Relaxed surfaces of MoO3 (P63)

Miller indices refer to the conventional cell with roughly a = 7.3 Å, c = 7.8 Å. A slab's termination, or an adsorbate's site, needn't be the most stable one. Unless it was free, the lattice is the bulk crystal's, which may come from another functional.

A (10-10) slab (12 Mo and 36 O atoms), relaxed in r2SCAN with the first 24 atoms held:
48
Lattice="7.3746 0 0 0 7.6328 0 0 0 27.4077" pbc="T T F"
O 3.71 0.079 10.005
O 3.656 4.252 9.997
Mo 1.965 0.048 10.227
Mo 5.36 3.864 10.256
O 1.633 5.972 10.333
O 5.777 5.972 10.393
O 5.285 2.155 10.596
Mo 5.702 0.048 10.734
O 2.054 2.155 10.657
Mo 1.722 3.864 10.762
O 0.031 0.435 10.992
O 7.352 3.895 10.985
O 2.33 0.079 12.317
O 5.056 4.252 12.313
O 5.022 0.079 12.356
O 2.351 4.252 12.367
O 3.722 2.155 13.425
Mo 3.395 0.048 13.717
Mo 3.98 3.864 13.659
O 3.652 5.972 13.951
O 5.024 0.435 15.009
O 2.352 3.895 15.02
O 2.319 0.435 15.063
O 5.045 3.895 15.059
O 6.365 0.153 5.941
O 0.947 4.299 5.95
O 0.068 2.147 7.28
Mo 7.021 0.102 7.483
Mo 0.331 3.903 7.459
O 7.298 5.979 7.695
O 1.404 0.393 8.573
O 5.965 3.93 8.584
O 5.768 0.443 8.686
O 1.607 3.957 8.673
Mo 5.386 0.188 16.678
Mo 1.982 3.946 16.698
O 7.292 0.324 16.815
O 0.039 4.228 16.764
O 5.411 6.068 16.857
O 1.851 6.021 16.973
O 1.744 2.253 17.13
O 5.578 2.208 17.235
Mo 1.732 0.136 17.309
Mo 5.673 3.986 17.305
O 3.736 0.41 17.408
O 3.599 4.151 17.409
O 5.823 4.277 18.943
O 1.561 0.17 18.967

A (10-10) slab (12 Mo and 36 O atoms), relaxed in r2SCAN with the first 10 atoms held:
48
Lattice="7.3746 0 0 0 7.6328 0 0 0 27.4077" pbc="T T F"
O 6.365 0.153 5.941
O 0.947 4.299 5.95
O 0.068 2.147 7.28
Mo 7.021 0.102 7.483
Mo 0.331 3.903 7.459
O 7.298 5.979 7.695
O 1.404 0.393 8.573
O 5.965 3.93 8.584
O 5.768 0.443 8.686
O 1.607 3.957 8.673
O 3.697 4.335 10.101
O 3.667 7.623 10.08
Mo 1.931 0.037 10.235
Mo 5.388 3.882 10.265
O 1.539 5.979 10.402
O 5.809 5.973 10.467
O 2.091 2.139 10.633
O 5.228 2.174 10.555
Mo 5.676 0.062 10.741
Mo 1.759 3.848 10.757
O 0 0.509 10.943
O 7.373 3.827 10.934
O 2.234 0.134 12.353
O 4.996 0.153 12.357
O 2.371 4.207 12.369
O 5.147 4.185 12.37
O 3.723 2.168 13.563
Mo 3.326 0.075 13.721
Mo 4.031 3.901 13.698
O 3.642 5.978 13.872
O 5.099 0.378 15.012
O 2.248 3.981 15.016
O 2.317 0.376 15.1
O 5.003 3.998 15.137
Mo 5.488 0.191 16.68
Mo 1.905 3.969 16.701
O 7.278 0.325 16.779
O 7.348 4.239 16.855
O 5.371 6.086 16.982
O 1.702 2.252 17.08
O 1.816 6.042 17.062
O 5.52 2.212 17.242
Mo 1.868 0.164 17.398
Mo 5.591 3.992 17.387
O 3.533 4.148 17.424
O 3.704 0.416 17.464
O 1.497 0.246 19.023
O 5.727 4.221 19.032

A (10-10) slab with H added as an adsorbate (1 H, 12 Mo and 36 O atoms, net moment 1 μB), relaxed in r2SCAN with the first 18 atoms held:
49
Lattice="7.3746 0 0 0 7.6328 0 0 0 27.4077" pbc="T T F"
O 1.561 0.17 5.941
O 5.823 4.277 5.965
O 3.736 0.41 7.5
O 3.599 4.151 7.498
Mo 1.732 0.136 7.599
Mo 5.673 3.986 7.602
O 5.578 2.208 7.673
O 1.744 2.253 7.778
O 1.851 6.021 7.935
O 7.292 0.324 8.093
O 0.039 4.228 8.144
O 5.411 6.068 8.05
Mo 5.386 0.188 8.23
Mo 1.982 3.946 8.209
O 2.319 0.435 9.844
O 5.045 3.895 9.848
O 5.024 0.435 9.899
O 2.352 3.895 9.888
O 3.655 5.976 11.004
Mo 3.352 0.078 11.205
Mo 4.028 3.891 11.257
O 3.676 2.165 11.462
O 5.005 0.132 12.532
O 2.25 0.086 12.596
O 5.162 4.142 12.611
O 2.419 4.294 12.637
O 0.031 0.048 14.021
O 1.611 2.185 14.128
O 0.024 4.386 14.079
Mo 5.652 0.109 14.178
Mo 1.725 3.919 14.221
O 5.768 2.169 14.323
Mo 2.035 0.136 14.621
Mo 5.429 3.922 14.591
O 5.328 6.036 14.592
O 2.087 6.042 14.717
O 3.706 0.593 14.793
O 3.708 3.861 14.855
O 1.452 0.562 16.306
O 1.565 3.844 16.307
O 5.803 0.426 16.365
O 5.98 3.904 16.448
O 0.121 6.045 16.832
Mo 7.231 0.044 17.285
Mo 0.158 3.733 17.417
O 0.085 2.021 17.908
O 0.243 4.565 18.909
O 6.97 7.288 19.079
H 7.148 6.343 19.292

A (10-10) slab with H added as an adsorbate (1 H, 12 Mo and 36 O atoms, net moment 1 μB), relaxed in r2SCAN with the first 18 atoms held:
49
Lattice="7.3746 0 0 0 7.6328 0 0 0 27.4077" pbc="T T F"
O 1.561 0.17 5.941
O 5.823 4.277 5.965
O 3.736 0.41 7.5
O 3.599 4.151 7.498
Mo 1.732 0.136 7.599
Mo 5.673 3.986 7.602
O 5.578 2.208 7.673
O 1.744 2.253 7.778
O 1.851 6.021 7.935
O 7.292 0.324 8.093
O 0.039 4.228 8.144
O 5.411 6.068 8.05
Mo 5.386 0.188 8.23
Mo 1.982 3.946 8.209
O 2.319 0.435 9.844
O 5.045 3.895 9.848
O 5.024 0.435 9.899
O 2.352 3.895 9.888
O 3.667 5.97 11.024
Mo 3.342 0.067 11.21
Mo 4.04 3.88 11.268
O 3.667 2.169 11.451
O 5.016 0.194 12.526
O 2.252 0.091 12.59
O 5.163 4.111 12.613
O 2.407 4.294 12.629
O 0.026 0.082 14.023
O 1.636 2.197 14.147
O 0.031 4.382 14.143
Mo 5.645 0.105 14.175
Mo 1.757 3.939 14.23
O 5.787 2.191 14.411
O 5.336 6.026 14.527
Mo 2.02 0.187 14.673
Mo 5.454 3.932 14.653
O 2.044 6.055 14.74
O 3.71 0.601 14.792
O 3.709 3.914 14.865
H 0.998 6.004 16.241
O 5.729 0.27 16.332
O 1.446 0.531 16.314
O 1.609 3.848 16.343
O 5.939 3.995 16.501
O 0.346 6.006 16.963
Mo 7.069 0.182 17.444
Mo 0.172 3.833 17.428
O 7.363 2.006 17.791
O 6.5 7.318 18.936
O 0.319 4.395 19.002

A (10-10) slab with H added as an adsorbate (1 H, 12 Mo and 36 O atoms, net moment 1 μB), relaxed in r2SCAN with the first 10 atoms held:
49
Lattice="7.3746 0 0 0 7.6328 0 0 0 27.4077" pbc="T T F"
O 6.365 0.153 5.941
O 0.947 4.299 5.95
O 0.068 2.147 7.28
Mo 7.021 0.102 7.483
Mo 0.331 3.903 7.459
O 7.298 5.979 7.695
O 1.404 0.393 8.573
O 5.965 3.93 8.584
O 5.768 0.443 8.686
O 1.607 3.957 8.673
O 3.694 4.339 10.097
O 3.664 7.623 10.087
Mo 1.927 0.04 10.237
Mo 5.384 3.884 10.263
O 1.536 5.983 10.411
O 5.807 5.977 10.468
O 2.09 2.14 10.626
O 5.221 2.176 10.556
Mo 5.672 0.065 10.746
Mo 1.757 3.848 10.755
O 7.37 0.513 10.943
O 7.37 3.828 10.93
O 2.225 0.155 12.36
O 4.995 0.153 12.365
O 2.368 4.199 12.366
O 5.149 4.196 12.36
O 3.741 2.174 13.578
Mo 3.317 0.087 13.727
Mo 4.041 3.914 13.692
O 3.607 5.979 13.876
O 2.214 3.952 15.005
O 5.091 0.316 15.052
O 2.319 0.409 15.108
O 5.03 4.025 15.11
Mo 5.417 0.195 16.732
Mo 1.89 4.177 16.668
O 7.333 0.506 16.893
O 0.058 3.879 16.91
O 1.647 5.999 16.872
O 5.685 6.041 17.005
O 5.315 2.168 17.227
O 3.709 0.1 17.429
Mo 1.725 0.175 17.419
O 2.161 2.225 17.372
Mo 5.568 4.008 17.411
O 3.589 4.302 17.393
H 3.11 2.225 17.584
O 1.524 0.022 19.059
O 5.759 4.166 19.055

A (10-10) slab with H added as an adsorbate (1 H, 12 Mo and 36 O atoms, net moment 1 μB), relaxed in r2SCAN with the first 10 atoms held:
49
Lattice="7.3746 0 0 0 7.6328 0 0 0 27.4077" pbc="T T F"
O 6.365 0.153 5.941
O 0.947 4.299 5.95
O 0.068 2.147 7.28
Mo 7.021 0.102 7.483
Mo 0.331 3.903 7.459
O 7.298 5.979 7.695
O 1.404 0.393 8.573
O 5.965 3.93 8.584
O 5.768 0.443 8.686
O 1.607 3.957 8.673
O 3.693 4.334 10.097
O 3.664 7.624 10.086
Mo 1.928 0.039 10.235
Mo 5.384 3.88 10.264
O 1.536 5.982 10.404
O 5.806 5.977 10.467
O 2.091 2.136 10.643
O 5.224 2.171 10.551
Mo 5.676 0.065 10.739
Mo 1.758 3.848 10.761
O -0.001 0.511 10.942
O 7.371 3.827 10.931
O 2.228 0.124 12.368
O 5.001 0.159 12.359
O 2.365 4.213 12.371
O 5.146 4.18 12.358
O 3.72 2.167 13.567
Mo 3.34 0.077 13.715
Mo 4.046 3.902 13.702
O 3.676 5.981 13.873
O 5.15 0.419 15.01
O 2.257 3.969 15.037
O 2.358 0.352 15.119
O 5.051 3.992 15.107
Mo 5.461 0.406 16.693
Mo 1.94 3.958 16.723
O 7.37 0.476 16.88
O 0.052 3.906 16.917
H 6.915 6.022 16.879
O 1.659 5.973 17.041
O 5.948 6.037 17.005
O 2.073 2.193 17.148
O 5.352 2.167 17.202
O 3.843 0.002 17.394
Mo 1.815 0.158 17.384
O 3.656 4.312 17.402
Mo 5.573 4.036 17.463
O 1.674 0.206 19.041
O 5.773 4.117 19.108
